Relaxed crystal structures

MgAuAs (P4/nmm), relaxed in r2SCAN:
{"group": "P4/nmm", "origin": 2, "cell": {"a": 4.195, "c": 6.536}, "sites": [["Mg", "2c", 0.25, 0.25, 0.306], ["Au", "2a", 0.75, 0.25, 0], ["As", "2c", 0.25, 0.25, 0.7141]]}

CdTlAs (P4/nmm), relaxed in PBE:
{"group": "P4/nmm", "origin": 2, "cell": {"a": 4.536, "c": 7.975}, "sites": [["Tl", "2c", 0.25, 0.25, 0.3562], ["Cd", "2a", 0.75, 0.25, 0], ["As", "2c", 0.25, 0.25, 0.7859]]}

ThAsH (P4/nmm), relaxed in PBE:
{"group": "P4/nmm", "origin": 2, "cell": {"a": 4.141, "c": 6.434}, "sites": [["Th", "2c", 0.25, 0.25, 0.2084], ["H", "2a", 0.75, 0.25, 0], ["As", "2c", 0.25, 0.25, 0.6828]]}

ThAsF (P4/nmm), relaxed in r2SCAN:
{"group": "P4/nmm", "origin": 2, "cell": {"a": 4.081, "c": 7.175}, "sites": [["Th", "2c", 0.25, 0.25, 0.2339], ["F", "2a", 0.75, 0.25, 0], ["As", "2c", 0.25, 0.25, 0.6509]]}

KHgAs (P4/nmm), relaxed in r2SCAN:
{"group": "P4/nmm", "origin": 2, "cell": {"a": 4.639, "c": 7.836}, "sites": [["K", "2c", 0.25, 0.25, 0.3385], ["Hg", "2a", 0.75, 0.25, 0], ["As", "2c", 0.25, 0.25, 0.7893]]}
